Relaxed surfaces of MoP2 (Pm)

Miller indices refer to the conventional cell with roughly a = 5.7 Å, b = 3.3 Å, c = 10.2 Å, beta = 91.5°. A slab's termination, or an adsorbate's site, needn't be the most stable one. Unless it was free, the lattice is the bulk crystal's, which may come from another functional.

A (001) slab (4 Mo and 8 P atoms), relaxed in r2SCAN with the first 6 atoms held:
12
Lattice="3.2732 0 0 0 5.6298 0 0 0 23.5214" pbc="T T F"
P 0 4.272 9.927
P 1.637 1.376 10.039
Mo 0 2.406 11.472
Mo 1.637 5.115 11.529
P 1.637 1.423 13.038
P 0 4.226 13.128
P 0 3.526 7.82
P 1.637 2.037 7.868
Mo 0 2.336 14.681
Mo 1.637 5.183 14.699
P 1.637 1.429 16.219
P 0 4.223 16.208
